Relaxed structures: amorphous SiO2/HfO2 with an oxide layer of 75% Sn and 25% Po

Each slab has the added oxide between SiO2 below and HfO2 above. Learned potentials melted, quenched and relaxed it. DFT then relaxed only its middle, for up to 12 steps.

A slab (Hf24O112Po2Si24Sn6), relaxed in r2SCAN:
168
Lattice="10.5 0 0 0 10.5 0 0 0 30" pbc="T T F"
O 8.882 0.385 5.241
O 0.942 1.291 5.334
O 3.593 0.827 5.468
O 0.524 9.231 5.463
O 6.196 0.616 5.553
O 0.556 6.672 5.695
Si 10.387 0.167 5.821
O 7.774 2.646 6.034
O 2.601 3.229 5.976
Si 7.65 1.052 6.087
Si 2.325 1.642 6.077
O 9.667 4.363 6.192
O 2.803 8.039 6.2
Si 1.197 8.036 6.316
O 5.389 7.23 6.383
Si 4.857 0.524 6.451
O 7.023 5.058 6.457
Si 8.195 3.984 6.813
O 4.294 5.002 6.788
Si 0.125 5.529 6.761
Si 5.708 5.776 7.044
Si 4.173 8.086 7.06
Si 2.924 4.26 7.191
O 4.696 9.592 7.153
O 10.269 0.291 7.431
O 1.544 5.079 7.421
O 7.701 0.554 7.638
O 2.305 1.253 7.68
O 4.858 1.587 7.709
O 9.619 6.216 7.855
O 0.794 8.129 7.913
O 8.791 8.791 8.335
Si 8.999 10.402 8.341
O 8.339 3.732 8.409
Si 3.509 1.893 8.587
O 3.242 3.494 8.596
O 5.988 5.991 8.632
O 3.883 7.493 8.554
Si 9.894 7.629 8.592
Si 5.141 7.078 9.527
O 9.032 0.383 9.882
O 3.478 1.113 9.989
Si 8.476 3.926 10.004
O 5.761 8.473 10.016
O 10.242 7.392 10.145
O 9.957 4.415 10.456
O 7.37 4.989 10.511
O 8.002 2.592 10.745
O 6.494 0.399 10.769
O 0.737 2.261 10.811
O 0.975 9.617 10.76
Si 7.996 1.005 10.994
O 2.146 4.568 11.041
O 5.046 6.205 10.954
Sn 1.924 0.766 11.111
Si 0.717 3.807 11.308
Si 0.501 8.188 11.339
Si 6.119 9.413 11.318
Si 6.469 5.58 11.675
O 7.571 8.869 11.793
O 1.793 7.454 12.006
Sn 3.722 4.504 12.235
O 3.807 2.552 12.373
O 8.413 0.777 12.537
O 7.534 6.464 12.528
O 9.889 8.178 12.52
O 5.087 9.297 12.532
O 5.673 4.64 12.725
Si 8.329 7.904 12.802
O 0.401 3.891 12.91
O 2.079 0.748 13.043
O 2.905 5.656 13.632
Si 2.09 7.137 13.584
Si 3.284 1.692 13.673
Po 9.575 1.509 14.119
O 2.775 8.414 14.305
O 4.336 0.743 14.405
O 0.777 6.603 14.352
O 8.129 7.973 14.399
O 2.678 2.865 14.636
Hf 4.676 9.258 14.559
Hf 1.038 4.649 14.676
O 5.391 7.298 14.661
Po 6.812 6.073 15.164
O 9.491 10.431 15.315
O 8.243 2.458 15.359
O 0.297 2.765 15.54
O 6.415 9.584 15.842
O 9.876 5 15.938
O 1.763 0.431 16.007
Sn 8.398 9.037 16.161
O 2.171 4.527 16.415
Sn 2.04 2.291 16.529
O 5.654 5.303 16.604
Hf 1.803 9.062 16.602
O 3.943 9.291 16.623
O 2.354 7.119 16.704
O 10.197 8.17 16.734
O 7.774 7.086 16.791
Sn 9.312 3.106 16.987
Sn 9.617 6.331 17.415
Si 2.32 5.748 17.464
O 3.541 2.526 17.706
Hf 5.613 9.461 17.702
O 8.422 4.639 18.009
O 0.615 2.614 18.057
O 7.79 9.58 18.104
O 0.899 5.7 18.322
Hf 5.397 5.685 18.487
O 1.453 9.504 18.461
O 8.409 2.139 18.599
O 3.484 5.649 18.561
O 5.479 0.635 18.673
O 5.854 7.68 18.652
O 5.74 3.802 19.101
Hf 4.512 2.167 19.271
O 9.381 6.661 19.461
Hf 8.127 0.462 19.876
Hf 7.812 3.845 19.854
Hf 7.667 7.802 19.856
O 2.574 1.135 20.096
Hf 0.914 2.461 20.052
O 6.777 5.854 20.221
O 9.235 9.129 20.168
Hf 0.679 9.498 20.207
O 2.073 4.189 20.299
Hf 0.613 5.71 20.339
O 10.171 0.897 20.354
O 9.919 3.986 20.392
O 6.628 9.485 20.425
O 6.845 2.129 20.519
O 1.547 7.613 20.549
O 4.258 2.484 21.4
O 4.15 5.963 21.493
O 4.096 9.394 21.546
O 7.747 0.519 22.017
O 7.587 4.152 21.977
O 7.612 7.604 21.956
Hf 3.119 7.676 22.041
Hf 3.197 0.683 22.094
O 1.754 2.419 22.145
Hf 3.17 4.207 22.103
O 1.663 9.637 22.072
O 1.694 5.808 22.164
Hf 6.116 2.421 22.381
Hf 6.115 5.925 22.381
Hf 6.116 9.422 22.384
O 5.226 0.672 23.006
O 9.701 2.412 23.037
O 5.227 4.173 22.999
O 9.7 5.918 23.04
O 5.225 7.672 23.008
O 9.7 9.416 23.049
Hf 8.639 4.171 23.741
Hf 8.638 7.67 23.749
Hf 8.638 0.67 23.753
O 2.278 0.668 23.927
O 2.28 4.172 23.925
O 2.282 7.67 23.937
Hf 0.952 2.417 23.974
Hf 0.953 5.919 23.976
Hf 0.953 9.416 23.979
O 7.424 2.42 24.1
O 7.422 5.914 24.096
O 7.421 9.416 24.106
O 10.412 0.67 24.823
O 10.413 4.165 24.813
O 10.411 7.665 24.821

A slab (Hf24O112Po2Si24Sn6), relaxed in r2SCAN:
168
Lattice="10.5 0 0 0 10.5 0 0 0 30" pbc="T T F"
O 8.595 2.858 5.488
O 0.786 3.398 5.664
O 10.207 0.818 5.752
O 5.875 2.416 5.809
O 2.65 5.409 5.826
O 3.262 2.797 5.962
O 3.583 8.041 6.036
O 1.741 9.798 6.028
Si 10.053 2.413 6.09
O 4.184 0.282 6.248
Si 7.246 3.088 6.389
Si 2.167 3.931 6.367
O 9.866 8.601 6.446
Si 4.482 1.883 6.493
O 5.073 6.066 6.6
Si 3.532 6.531 6.64
O 7.477 7.368 6.637
Si 3.209 9.513 6.623
Si 0.245 10.005 6.562
O 7.181 4.684 6.671
Si 6.567 6.095 7.174
Si 8.673 8.107 7.47
O 10.048 2.59 7.7
O 7.49 2.323 7.798
O 2.063 4.099 8.001
O 4.572 2.184 8.082
O 2.935 6.519 8.16
O 3.147 9.309 8.226
O 0.291 10.341 8.152
O 8.343 9.506 8.265
Si 8.811 2.454 8.72
O 8.938 7.068 8.739
O 6.499 6.269 8.795
Si 2.335 5.307 9.072
Si 9.527 10.202 9.162
Si 4.763 1.481 9.535
O 9.001 1.141 9.639
O 5.965 0.368 9.694
O 8.713 3.745 9.669
Si 7.637 6.924 9.758
Si 3.214 9.619 9.809
O 3.382 0.731 9.947
O 3.497 4.722 10.022
O 1.169 5.851 10.044
O 7.061 8.352 10.267
O 4.503 8.906 10.496
O 9.824 9.379 10.5
O 5.029 2.657 10.609
O 1.907 9.151 10.607
Si 6.004 9.512 10.65
O 7.968 5.991 11.039
Si 4.262 3.986 11.224
Po 7.432 4.033 11.353
Si 0.562 9.079 11.481
Si 1.328 6.235 11.615
O 5.509 4.847 11.768
O 0.35 7.514 11.938
O 2.831 6.715 11.985
O 6.36 9.952 12.166
O 3.167 3.497 12.31
O 0.933 4.918 12.517
O 0.552 10.134 12.712
O 8.947 1.25 12.763
O 0.907 2.297 13.009
O 8.444 4.223 13.07
Si 1.809 3.647 13.189
Si 10.462 1.03 13.377
Sn 7.323 0.454 13.494
Si 3.222 7.069 13.531
O 3.816 8.57 13.764
Po 9.239 5.916 13.937
O 4.289 5.965 13.994
O 6.015 1.761 14.129
O 1.782 7.012 14.322
O 7.383 6.764 14.359
O 2.153 3.993 14.704
O 10.339 0.839 14.976
O 7.991 9.962 15.068
Sn 5.739 5.881 15.296
Si 4.216 8.994 15.305
O 4.521 0.079 15.406
O 6.737 4.178 15.473
O 9.553 4.81 15.533
O 9.619 7.605 15.548
Si 5.288 1.508 15.575
O 5.598 8.161 15.646
Hf 1.185 7.648 16.069
Hf 7.707 8.076 16.073
O 2.973 8.575 16.243
O 4.338 2.628 16.322
Sn 2.854 4.135 16.546
Hf 9.305 0.358 16.571
O 4.317 5.571 16.721
O 6.412 1.399 16.76
Sn 8.194 4.09 16.83
O 0.381 9.425 16.99
O 1.401 5.946 17.073
O 6.933 6.428 17.08
O 9.107 2.272 17.162
O 1.553 2.936 17.354
O 7.641 9.459 17.56
Hf 5.524 2.375 18.305
O 6.707 4.016 18.277
O 9.559 4.464 18.321
O 4.476 0.567 18.59
O 4.118 3.974 18.589
Hf 5.554 5.776 18.592
O 9.559 7.628 18.586
O 9.992 0.545 18.677
O 4.891 7.89 18.708
Hf 0.214 2.747 18.771
Sn 0.282 5.96 18.873
Hf 6.031 9.697 18.87
Sn 0.457 9.181 18.998
O 1.65 7.427 19.282
O 6.902 1.168 19.368
O 1.299 4.454 19.641
O 6.898 6.341 19.918
O 2.175 9.681 19.873
O 1.995 2.131 19.957
Hf 3.439 7.868 20.136
Hf 8.606 0.646 20.275
Hf 3.353 0.733 20.262
Hf 3.083 3.939 20.289
Hf 8.383 7.492 20.316
O 7.344 9.296 20.279
O 4.107 5.903 20.397
O 9.719 2.279 20.612
O 4.552 2.437 20.659
O 9.89 6.172 20.723
O 9.851 9.398 20.697
O 4.617 9.498 20.709
O 8.629 0.686 22.345
O 3.375 4.184 22.349
O 8.624 4.186 22.346
O 8.627 7.678 22.348
O 3.379 0.681 22.351
O 3.377 7.684 22.352
O 0.654 0.679 22.547
O 5.906 0.681 22.538
O 5.902 4.181 22.539
O 0.654 7.674 22.55
O 5.904 7.681 22.54
O 0.652 4.181 22.551
Hf 4.788 2.43 22.829
Hf 10.04 2.43 22.832
Hf 4.788 5.931 22.828
Hf 10.038 5.928 22.838
Hf 4.788 9.431 22.833
Hf 10.041 9.428 22.832
Hf 2.125 0.678 23.936
Hf 7.375 0.681 23.928
Hf 2.126 4.178 23.937
Hf 7.372 4.18 23.93
Hf 2.126 7.677 23.939
Hf 7.373 7.679 23.93
O 3.419 2.43 24.302
O 8.667 2.433 24.301
O 3.422 5.931 24.305
O 8.667 5.929 24.31
O 3.419 9.433 24.308
O 8.667 9.433 24.299
O 0.977 2.429 24.363
O 6.225 2.43 24.356
O 0.979 5.928 24.369
O 6.226 5.931 24.354
O 0.977 9.427 24.361
O 6.227 9.431 24.356

A slab (Hf24O112Po2Si24Sn6), relaxed in r2SCAN:
168
Lattice="10.5 0 0 0 10.5 0 0 0 29" pbc="T T F"
O 2.804 2.815 5.072
O 8.186 3.61 5.053
O 5.684 2.677 5.219
O 4.209 0.537 5.282
O 9.304 6.249 5.309
O 7.726 0.898 5.437
O 0.268 4.088 5.393
O 0.856 7.983 5.494
Si 4.201 2.12 5.645
Si 7.235 2.443 5.727
Si 9.264 4.665 5.726
O 8.827 8.846 5.736
O 6.186 9.282 5.715
O 3.549 8.567 5.802
Si 1.425 3.113 5.963
Si 9.853 7.605 6.046
Si 4.667 9.713 6.103
Si 7.643 9.903 6.128
O 0.707 1.694 6.357
Si 2.077 8.446 6.478
O 1.689 9.894 7.082
O 4.124 2.274 7.25
O 7.365 2.613 7.35
O 1.978 3.761 7.348
O 8.797 4.752 7.281
Si 0.971 0.713 7.64
O 2.145 7.383 7.71
O 10.065 7.369 7.672
O 4.688 10.034 7.692
O 7.71 10.076 7.739
Si 2.926 2.761 8.217
Si 7.881 3.848 8.267
O 10.11 0.345 8.403
O 1.993 1.491 8.647
O 6.746 4.994 8.695
Si 0.854 7.152 8.675
O 5.505 7.624 8.702
Si 4.769 9.066 9.034
Si 8.707 10.29 8.984
O 3.556 3.463 9.504
Si 6.097 6.277 9.49
O 8.718 3.372 9.563
O 1.041 5.881 9.631
O 0.774 8.448 9.635
O 3.338 8.775 9.762
O 8.738 8.88 9.766
O 8.224 0.896 10.051
O 5.495 9.933 10.194
O 4.84 5.657 10.279
O 7.173 6.904 10.528
Si 1.978 8.848 10.605
Si 8.985 2.207 10.677
Si 4.032 4.347 10.769
O 0.062 1.831 10.904
Si 8.086 8.136 11.032
Si 1.433 5.847 11.21
O 1.668 10.269 11.238
O 2.719 4.949 11.496
O 1.929 7.476 11.655
O 4.89 3.469 11.787
Si 5.754 9.915 11.793
O 7.28 9.292 11.879
Si 0.976 1.04 12.012
O 0.18 5.214 11.976
O 8.347 2.497 12.12
O 9.178 7.578 12.075
O 5.916 0.899 12.435
O 2.111 2.002 12.65
O 4.857 8.97 12.746
O 10.469 0.562 13.232
Sn 5.271 2.558 13.443
Po 8.194 0.801 13.462
Si 0.199 5.112 13.628
Si 8.824 7.341 13.677
Sn 2.329 7.737 13.809
O 1.989 9.647 13.787
O 7.238 7.294 13.861
O 1.536 5.957 13.961
O 9.385 5.893 14.144
O 0.267 3.605 14.176
O 7.059 2.318 14.414
O 4.019 6.946 14.401
O 9.525 8.593 14.42
Sn 1.959 2.626 14.543
Hf 5.689 8.284 14.514
O 5.391 4.271 14.628
O 3.944 1.715 14.707
O 6.9 9.988 14.872
Hf 0.368 9.905 15.088
O 9.156 0.722 15.421
O 2.728 4.072 15.595
O 1.448 8.135 15.601
O 1.627 1.035 15.77
Hf 4.101 5.387 15.854
O 4.672 9.363 15.968
Hf 6.728 3.504 16.109
O 5.77 6.92 16.219
Sn 3.488 0.377 16.275
Sn 7.585 0.249 16.642
O 6.382 1.81 17.057
O 8.355 3.841 17.053
O 5.176 4.242 17.234
Hf 1.484 7.948 17.529
O 0.185 9.615 17.478
O 3.184 6.406 17.596
O 10.45 6.698 17.749
O 7.104 9.228 17.788
O 2.897 9.509 17.829
O 3.957 1.312 17.937
Po 5.474 8.056 17.907
O 8.708 0.958 18.211
O 0.155 3.336 18.46
Hf 4.823 2.954 18.835
Hf 8.74 2.988 18.783
O 6.752 6.754 18.93
O 2.955 3.72 19.035
Hf 10.135 10.38 19.258
O 6.791 3.631 19.407
O 1.506 0.769 19.602
Hf 2.917 5.841 19.569
O 1.73 7.516 19.562
Hf 3.36 10.393 19.623
Sn 10.336 6.597 19.675
Hf 1.259 2.947 19.937
O 8.985 5.087 20.097
O 9.727 8.525 20.149
O 4.31 8.681 20.147
O 4.751 5.116 20.21
O 4.45 1.495 20.268
O 9.791 1.717 20.269
O 1.176 5.055 20.252
Hf 6.881 5.484 20.277
O 2.936 3.218 21.856
O 8.187 3.226 21.859
O 2.941 6.724 21.855
O 8.189 6.722 21.86
O 2.939 10.229 21.859
O 8.191 10.223 21.86
O 0.217 6.722 22.049
O 0.215 3.224 22.055
O 5.465 3.221 22.053
O 5.467 6.724 22.056
O 0.217 10.222 22.057
O 5.469 10.223 22.05
Hf 4.35 1.471 22.343
Hf 9.603 1.472 22.343
Hf 4.354 4.972 22.339
Hf 9.601 4.973 22.343
Hf 4.355 8.474 22.341
Hf 9.603 8.472 22.343
Hf 1.688 3.221 23.442
Hf 6.936 3.221 23.443
Hf 1.689 6.721 23.438
Hf 6.939 6.722 23.446
Hf 1.689 10.222 23.445
Hf 6.938 10.222 23.443
O 2.982 1.474 23.819
O 8.23 1.475 23.814
O 2.983 4.971 23.809
O 8.232 4.974 23.818
O 2.983 8.474 23.811
O 8.233 8.472 23.816
O 0.54 1.473 23.87
O 5.789 1.472 23.869
O 0.542 4.975 23.868
O 5.791 4.972 23.868
O 0.542 8.47 23.869
O 5.792 8.476 23.871

A slab (Hf24O112Po2Si24Sn6), relaxed in r2SCAN:
168
Lattice="10.5 0 0 0 10.5 0 0 0 29" pbc="T T F"
O 7.322 1.73 5.101
O 6.641 9.567 5.181
O 9.236 10.458 5.21
O 0.609 8.67 5.326
O 7.77 4.581 5.419
O 7.495 7.1 5.367
O 1.306 0.767 5.569
O 10.034 6.24 5.632
Si 7.697 0.242 5.653
O 2.22 6.694 5.826
O 4.83 7.526 5.768
Si 6.352 8.117 5.913
Si 0.179 10.134 5.864
O 3.028 2.708 6.04
Si 7.357 3.101 6.007
Si 8.454 5.959 6.009
O 4.219 4.967 6.129
Si 0.727 7.261 6.127
Si 3.73 6.478 6.393
O 5.844 3.1 6.625
Si 1.938 1.7 6.741
Si 4.263 3.494 6.796
O 8.655 2.882 6.936
O 7.672 0.173 7.287
O 0.671 2.4 7.542
O 6.643 8.289 7.496
O 0.143 10.117 7.494
O 8.443 6.073 7.642
O 0.541 7.594 7.727
O 2.887 0.908 7.828
O 3.634 6.554 7.991
Si 9.725 2.888 8.123
Si 7.491 9.409 8.296
O 3.903 3.24 8.388
O 8.916 8.709 8.62
Si 0.024 8.908 8.575
O 10.012 4.357 8.758
Si 9.053 5.652 9.077
O 3.633 9.076 9.143
Si 3.275 0.182 9.188
Si 3.703 7.424 9.346
O 9.188 1.976 9.366
O 4.519 1.039 9.762
Si 4.392 2.695 9.842
O 7.656 5.649 9.932
O 10.146 6.534 9.901
O 7.01 9.691 9.854
O 2.035 0.768 10.037
O 5.056 6.807 9.997
O 0.552 9.213 10.037
O 2.377 7.065 10.188
O 5.838 2.958 10.509
Si 6.414 6.318 10.747
Si 1.016 6.41 10.766
O 3.324 3.238 10.927
Si 9.162 1.917 10.994
Si 1.035 10.475 10.971
O 1.342 4.858 11.101
O 10.347 0.917 11.463
O 6.886 7.631 11.516
Si 7.174 9.217 11.45
O 7.824 1.304 11.629
O 9.348 3.429 11.59
O 6.047 5.206 11.869
Si 2.446 4.022 12.006
Sn 5.955 1.686 12.063
O 1.991 9.884 12.103
O 0.64 7.079 12.17
O 8.573 9.204 12.317
O 5.994 10.029 12.278
O 4.188 1.325 12.826
O 1.462 3.108 12.936
O 3.24 5.049 12.989
Po 10.219 4.206 13.229
Sn 1.625 8.371 13.242
Si 6.558 4.855 13.332
O 3.783 8.075 13.345
O 6.362 3.198 13.665
Sn 4.266 10.043 13.695
O 8.104 4.973 13.776
Si 8.878 8.958 13.921
O 10.477 9.023 14.211
O 5.786 5.93 14.335
O 9.582 2.828 14.551
Hf 3.682 6.181 14.553
O 8.361 7.573 14.61
O 1.704 6.973 14.743
O 2.467 9.791 14.736
O 8.168 10.198 14.682
O 5.28 0.317 15.212
Sn 7.776 3.12 15.297
Sn 7.171 6.59 15.837
O 3.809 4.9 16.001
Sn 6.883 10.176 16.146
Po 1.724 8.542 16.213
O 6.101 8.249 16.292
O 7.155 4.636 16.357
O 3.494 7.571 16.387
O 7.87 1.609 16.587
O 8.081 6.834 17.643
O 0.486 6.981 17.696
O 8.231 9.782 17.734
O 0.127 2.683 17.81
Hf 4.303 4.474 17.839
O 3.089 9.982 17.757
O 2.989 2.794 17.874
O 5.536 2.804 17.915
O 0.257 9.899 17.923
O 5.659 10.175 17.893
O 5.352 6.352 18.002
Hf 4.558 8.305 17.965
Hf 9.547 1.106 18.103
Hf 4.153 1.212 18.335
Hf 9.433 8.177 18.326
O 2.727 4.974 18.977
O 2.777 8.013 19.21
Hf 1.436 2.992 19.27
O 8.009 1.301 19.411
O 7.943 4.623 19.36
Hf 6.9 6.301 19.386
Hf 1.432 6.396 19.409
Hf 1.695 9.878 19.445
Hf 6.822 3.036 19.485
Hf 6.936 9.95 19.518
O 2.715 1.128 19.721
O 8.047 8.167 19.798
O 5.517 8.33 19.799
O 0.199 1.121 19.856
O 5.468 1.131 19.938
O 5.442 4.619 19.88
O 0.372 4.677 19.919
O 0.242 8.219 19.945
O 1.392 2.926 21.549
O 6.641 2.931 21.542
O 1.394 6.431 21.547
O 6.642 6.427 21.54
O 6.643 9.928 21.542
O 1.393 9.928 21.552
O 4.111 2.928 21.733
O 9.366 2.93 21.741
O 4.116 6.429 21.741
O 9.364 6.432 21.736
O 4.115 9.931 21.734
O 9.368 9.928 21.742
Hf 5.231 1.181 22.021
Hf 10.483 1.18 22.033
Hf 5.229 4.678 22.023
Hf 10.479 4.682 22.027
Hf 5.231 8.181 22.021
Hf 10.483 8.179 22.032
Hf 2.645 2.927 23.131
Hf 7.892 2.928 23.128
Hf 2.645 6.428 23.132
Hf 7.892 6.428 23.127
Hf 2.65 9.928 23.133
Hf 7.895 9.927 23.128
O 1.351 1.18 23.509
O 6.599 1.181 23.495
O 1.347 4.683 23.5
O 6.595 4.679 23.498
O 1.353 8.178 23.507
O 6.599 8.18 23.496
O 3.795 1.179 23.55
O 9.04 1.179 23.554
O 3.789 4.675 23.552
O 9.037 4.681 23.551
O 3.795 8.182 23.551
O 9.041 8.177 23.555

A slab (Hf24O112Po2Si24Sn6), relaxed in r2SCAN:
168
Lattice="10.5 0 0 0 10.5 0 0 0 30" pbc="T T F"
O 2.17 0.05 5.53
O 9.89 1.242 5.489
O 4.675 0.869 5.555
O 7.197 1.579 5.732
O 4.207 8.718 5.892
O 5.341 3.475 6.011
Si 0.76 0.581 6.183
Si 3.661 10.243 6.16
Si 5.706 1.906 6.275
O 4.379 6.017 6.269
O 2.787 3.875 6.372
Si 8.631 1.666 6.483
Si 4.265 4.461 6.724
Si 4.683 7.5 6.882
O 0.191 9.733 6.889
O 0.354 4.46 7.04
O 1.183 1.843 7.108
O 8.65 3.185 7.072
O 6.298 7.531 7.144
Si 1.56 3.396 7.319
O 8.454 5.859 7.447
O 8.646 0.603 7.725
Si 9.352 4.511 7.676
O 3.704 10.429 7.785
O 5.608 1.663 7.892
Si 7.62 7.162 8.031
O 8.622 8.437 8.028
Si 9.533 9.768 8.032
O 3.813 7.754 8.238
O 4.452 4.374 8.349
O 2.973 6.639 8.732
Si 4.726 0.668 8.815
O 2.054 3.38 8.864
O 9.582 4.357 9.272
Si 3.568 3.473 9.416
O 10.298 10.098 9.382
O 7.129 6.877 9.542
O 4.038 1.928 9.728
O 5.547 10.161 9.735
Si 3.276 6.212 10.348
O 3.45 4.588 10.617
O 4.678 6.862 10.691
Si 10.016 4.359 10.848
Si 6.257 6.991 10.889
Si 0.199 9.974 10.917
O 1.742 10.424 11.112
O 10.253 5.904 11.214
O 0.059 8.419 11.245
Si 5.75 9.952 11.345
O 0.783 3.5 11.439
O 2.174 6.787 11.373
O 8.663 3.911 11.646
O 6.34 8.455 11.566
O 9.637 0.366 11.772
O 6.669 5.73 11.818
O 6.916 0.412 11.914
Si 0.635 7.068 11.892
O 4.319 10.314 11.999
Si 2.77 0.204 12.347
O 2.619 1.808 12.617
Si 7.703 4.759 12.605
Si 8.309 0.163 12.717
Si 1.579 3.068 12.837
O 8.375 9.194 13.373
O 6.819 3.736 13.537
O 2.498 4.287 13.457
O 0.45 7.207 13.478
O 8.526 5.695 13.65
O 2.331 9.728 13.557
O 8.399 1.35 13.858
O 0.476 2.718 13.936
Po 4.354 4.99 13.92
Sn 9.921 8.593 14.544
O 6.274 6.599 14.658
Sn 10.361 1.057 14.873
O 3.611 6.528 14.926
Si 7.793 6.143 15.035
Sn 7.675 2.804 15.102
Sn 2.475 9.408 15.507
O 4.424 9.834 15.543
O 4.91 4.03 15.643
O 8.611 7.384 15.7
O 0.989 8.146 15.948
O 1.688 0.682 15.969
O 7.868 4.77 15.979
Hf 5.171 7.721 16.002
O 9.306 9.956 16.041
O 6.503 1.686 16.168
O 9.361 2.541 16.173
O 0.236 5.471 16.905
Sn 1.921 6.476 16.949
O 3.339 7.962 16.878
O 6.428 9.196 16.863
Hf 5.256 0.506 16.963
O 3.946 2.195 17.195
Si 4.298 3.84 17.166
O 2.956 4.736 17.314
O 5.918 6.582 17.32
Sn 8.329 9.004 17.405
Hf 9.232 4.466 17.595
Po 1.809 1.756 17.851
O 5.32 4.003 18.42
O 2.732 10.447 18.359
O 0.184 0.512 18.544
O 9.708 8.076 18.459
O 7.904 3.159 18.736
O 0.036 3.328 18.756
O 8.302 5.82 18.813
O 1.618 7.275 18.822
O 8.135 10.395 18.883
O 5.42 0.291 18.958
Hf 0.874 9.171 19.176
Hf 6.213 6.412 19.259
Hf 9.134 1.691 19.4
O 4.408 7.013 19.591
O 2.39 2.084 19.896
O 7.314 8.012 20.023
Hf 6.269 3.187 20.063
Hf 3.682 0.236 20.286
Hf 9.182 7.029 20.261
Hf 6.78 10.183 20.41
Hf 1.114 3.668 20.503
Hf 2.788 7.018 20.526
O 2.438 5.104 20.556
O 2.344 9.124 20.56
O 7.504 1.578 20.658
O 6.137 5.048 20.733
O 10.263 5.376 20.829
O 10.267 8.679 20.807
O 4.946 1.818 20.875
O 10.339 2.006 20.924
O 5.04 9.275 20.906
O 3.625 0.086 22.498
O 8.875 0.083 22.491
O 3.634 3.579 22.497
O 8.885 3.573 22.493
O 3.627 7.088 22.501
O 8.878 7.083 22.494
O 0.903 0.084 22.692
O 6.152 0.082 22.693
O 0.912 3.58 22.685
O 6.161 3.581 22.685
O 0.905 7.082 22.692
O 6.153 7.083 22.695
Hf 5.04 1.833 22.98
Hf 10.29 1.832 22.977
Hf 5.045 5.33 22.981
Hf 10.296 5.328 22.976
Hf 5.038 8.834 22.986
Hf 10.29 8.833 22.978
Hf 2.373 0.084 24.082
Hf 7.626 0.081 24.078
Hf 2.377 3.58 24.079
Hf 7.629 3.578 24.076
Hf 2.376 7.083 24.083
Hf 7.628 7.08 24.078
O 8.923 5.327 24.444
O 8.919 8.833 24.448
O 1.226 1.836 24.507
O 3.668 1.833 24.454
O 6.478 1.834 24.506
O 8.919 1.827 24.451
O 1.232 5.33 24.505
O 3.672 5.332 24.45
O 6.484 5.329 24.506
O 1.226 8.833 24.505
O 3.667 8.838 24.458
O 6.479 8.832 24.508
